Relaxed structures from a DFT study of these cases:
- Sb in place of one Rh atom in the top plane of the stepped Rh(211) surface
- Sb in place of one Rh atom 0.7 Å below the stepped Rh(211) surface
- Sb in place of one Rh atom 2.2 Å below the stepped Rh(211) surface
- Sb in place of one Rh atom 4.5 Å below the stepped Rh(211) surface

They can include metastable forms, forms that only their symmetry keeps from distorting, and reference structures, such as a clean host or a free molecule. Many lattices were held, and may come from another functional. Learned potentials proposed many of the starting structures, and made any amorphous part.

A slab (55 Rh and 1 Sb atoms), relaxed in rev-vdW-DF2 with the first 16 atoms held:
56
Lattice="8.5123 0 0 -1.7025 8.3403 0 0 0 23.6" pbc="T T F"
Rh 4.256 1.738 5.5
Rh 5.959 3.823 5.5
Rh -0.851 5.908 5.5
Rh 0.851 7.993 5.5
Rh 6.81 1.39 6.277
Rh 0 3.475 6.277
Rh 1.702 5.56 6.277
Rh 3.405 7.645 6.277
Rh 0.851 1.042 7.054
Rh 2.554 3.128 7.054
Rh 4.256 5.213 7.054
Rh 5.959 7.298 7.054
Rh 3.405 0.695 7.831
Rh 5.107 2.78 7.831
Rh 6.81 4.865 7.831
Rh 0 6.95 7.831
Rh 5.98 0.336 8.58
Rh 7.676 2.414 8.58
Rh 0.868 4.503 8.578
Rh 2.572 6.589 8.578
Rh 1.717 2.073 9.376
Rh 3.418 4.16 9.38
Rh 5.122 6.243 9.376
Rh -1.692 8.332 9.381
Rh 4.266 1.729 10.141
Rh 5.969 3.814 10.141
Rh -0.846 5.901 10.139
Rh 0.859 7.989 10.139
Rh 6.81 1.39 10.914
Rh 0.011 3.478 10.884
Rh 1.704 5.559 10.898
Rh 3.404 7.634 10.884
Rh 0.846 1.043 11.699
Rh 2.551 3.127 11.694
Rh 4.256 5.216 11.694
Rh 5.957 7.303 11.7
Rh 3.4 0.702 12.449
Rh 6.802 4.869 12.449
Rh 0.004 6.947 12.443
Rh 5.1 2.786 12.457
Rh 5.972 0.33 13.225
Rh 7.681 2.423 13.225
Rh 0.861 4.5 13.212
Rh 2.573 6.597 13.212
Rh 1.709 2.078 14.05
Rh 5.116 6.25 14.05
Rh 3.417 4.161 14.066
Rh -1.674 8.317 14.053
Rh 4.236 1.75 14.738
Rh 5.942 3.84 14.738
Rh -0.856 5.894 14.73
Rh 0.864 8 14.73
Rh 1.665 5.591 15.447
Rh 0.008 3.547 15.481
Rh 3.336 7.623 15.481
Sb 6.847 1.359 15.683

A slab (55 Rh and 1 Sb atoms), relaxed in rev-vdW-DF2 with the first 16 atoms held:
56
Lattice="8.5123 0 0 -1.7025 8.3403 0 0 0 23.6" pbc="T T F"
Rh 4.256 1.738 5.5
Rh 5.959 3.823 5.5
Rh -0.851 5.908 5.5
Rh 0.851 7.993 5.5
Rh 6.81 1.39 6.277
Rh 0 3.475 6.277
Rh 1.702 5.56 6.277
Rh 3.405 7.645 6.277
Rh 0.851 1.042 7.054
Rh 2.554 3.128 7.054
Rh 4.256 5.213 7.054
Rh 5.959 7.298 7.054
Rh 3.405 0.695 7.831
Rh 5.107 2.78 7.831
Rh 6.81 4.865 7.831
Rh 0 6.95 7.831
Rh 5.973 0.335 8.584
Rh 7.68 2.415 8.577
Rh 0.87 4.502 8.578
Rh 2.575 6.588 8.577
Rh 1.714 2.074 9.376
Rh 3.418 4.161 9.376
Rh 5.115 6.25 9.375
Rh -1.696 8.333 9.375
Rh 5.97 3.822 10.127
Rh -0.848 5.905 10.14
Rh 0.854 7.982 10.127
Rh 4.261 1.733 10.154
Rh 6.81 1.386 10.907
Rh 0.002 3.473 10.899
Rh 1.705 5.558 10.899
Rh 3.409 7.646 10.907
Rh 0.853 1.041 11.692
Rh 2.554 3.127 11.699
Rh 4.258 5.211 11.692
Rh 5.969 7.289 11.695
Rh 6.799 4.864 12.438
Rh -0.001 6.961 12.438
Rh 3.408 0.704 12.477
Rh 5.099 2.775 12.477
Rh 5.981 0.33 13.218
Rh 7.669 2.419 13.214
Rh 0.857 4.513 13.213
Rh 2.568 6.598 13.214
Rh 1.674 2.083 14.044
Rh 3.401 4.198 14.044
Rh 5.126 6.243 14.057
Rh -1.687 8.324 14.057
Rh -0.856 5.911 14.739
Rh 6.007 3.856 14.756
Rh 0.828 7.939 14.756
Sb 4.195 1.788 15.054
Rh 6.825 1.414 15.472
Rh -0.021 3.516 15.465
Rh 1.658 5.573 15.465
Rh 3.384 7.627 15.471

A slab (55 Rh and 1 Sb atoms), relaxed in rev-vdW-DF2 with the first 16 atoms held:
56
Lattice="8.5123 0 0 -1.7025 8.3403 0 0 0 23.6" pbc="T T F"
Rh 4.256 1.738 5.5
Rh 5.959 3.823 5.5
Rh -0.851 5.908 5.5
Rh 0.851 7.993 5.5
Rh 6.81 1.39 6.277
Rh 0 3.475 6.277
Rh 1.702 5.56 6.277
Rh 3.405 7.645 6.277
Rh 0.851 1.042 7.054
Rh 2.554 3.128 7.054
Rh 4.256 5.213 7.054
Rh 5.959 7.298 7.054
Rh 3.405 0.695 7.831
Rh 5.107 2.78 7.831
Rh 6.81 4.865 7.831
Rh 0 6.95 7.831
Rh 5.977 0.332 8.578
Rh 7.681 2.422 8.568
Rh 0.87 4.502 8.583
Rh 2.568 6.585 8.568
Rh 1.714 2.073 9.381
Rh 3.419 4.162 9.381
Rh 5.121 6.247 9.374
Rh -1.692 8.328 9.374
Rh 4.268 1.728 10.147
Rh 5.967 3.822 10.141
Rh -0.834 5.894 10.137
Rh 0.854 7.985 10.141
Rh 6.832 1.407 10.879
Rh 0.01 3.476 10.907
Rh 1.704 5.55 10.907
Rh 3.393 7.621 10.879
Rh 0.838 1.04 11.698
Rh 2.552 3.129 11.7
Rh 4.256 5.227 11.698
Rh 5.977 7.283 11.71
Rh 3.371 0.709 12.455
Rh 5.087 2.811 12.455
Rh 6.807 4.866 12.456
Rh -0.001 6.952 12.456
Rh 7.702 2.435 13.24
Rh 0.872 4.501 13.234
Rh 2.559 6.562 13.24
Sb 5.966 0.341 13.27
Rh 1.723 2.067 14.073
Rh 3.427 4.154 14.073
Rh 5.14 6.184 14.114
Rh -1.626 8.323 14.114
Rh -0.834 5.894 14.74
Rh 4.239 1.752 14.806
Rh 5.977 3.795 14.763
Rh 0.883 7.98 14.763
Rh 6.814 1.43 15.524
Rh -0.007 3.496 15.479
Rh 1.68 5.563 15.479
Rh 3.367 7.633 15.524

A slab (55 Rh and 1 Sb atoms), relaxed in rev-vdW-DF2 with the first 16 atoms held:
56
Lattice="8.5123 0 0 -1.7025 8.3403 0 0 0 23.6" pbc="T T F"
Rh 4.256 1.738 5.5
Rh 5.959 3.823 5.5
Rh -0.851 5.908 5.5
Rh 0.851 7.993 5.5
Rh 6.81 1.39 6.277
Rh 0 3.475 6.277
Rh 1.702 5.56 6.277
Rh 3.405 7.645 6.277
Rh 0.851 1.042 7.054
Rh 2.554 3.128 7.054
Rh 4.256 5.213 7.054
Rh 5.959 7.298 7.054
Rh 3.405 0.695 7.831
Rh 5.107 2.78 7.831
Rh 6.81 4.865 7.831
Rh 0 6.95 7.831
Rh 5.97 0.323 8.562
Rh 7.688 2.427 8.562
Rh 0.87 4.507 8.583
Rh 2.568 6.586 8.583
Rh 1.701 2.08 9.387
Rh 3.411 4.165 9.39
Rh 5.112 6.258 9.387
Rh -1.67 8.314 9.369
Rh 4.227 1.735 10.151
Rh 5.955 3.852 10.151
Rh -0.842 5.901 10.154
Rh 0.86 7.985 10.154
Sb 6.809 1.39 10.93
Rh 0.04 3.511 10.928
Rh 1.707 5.556 10.928
Rh 3.377 7.599 10.928
Rh 0.888 1.036 11.736
Rh 2.558 3.13 11.729
Rh 4.255 5.208 11.729
Rh 5.972 7.263 11.736
Rh 3.419 0.699 12.485
Rh 5.073 2.808 12.521
Rh 6.809 4.85 12.485
Rh -0.003 6.953 12.475
Rh 5.97 0.329 13.302
Rh 7.681 2.425 13.302
Rh 0.874 4.507 13.256
Rh 2.569 6.582 13.256
Rh 1.727 2.071 14.098
Rh 3.408 4.168 14.117
Rh 5.126 6.234 14.098
Rh -1.689 8.329 14.098
Rh 4.258 1.731 14.799
Rh 5.966 3.822 14.799
Rh -0.844 5.905 14.766
Rh 0.855 7.986 14.766
Rh 6.778 1.416 15.516
Rh -0.008 3.525 15.509
Rh 1.671 5.586 15.501
Rh 3.355 7.643 15.509
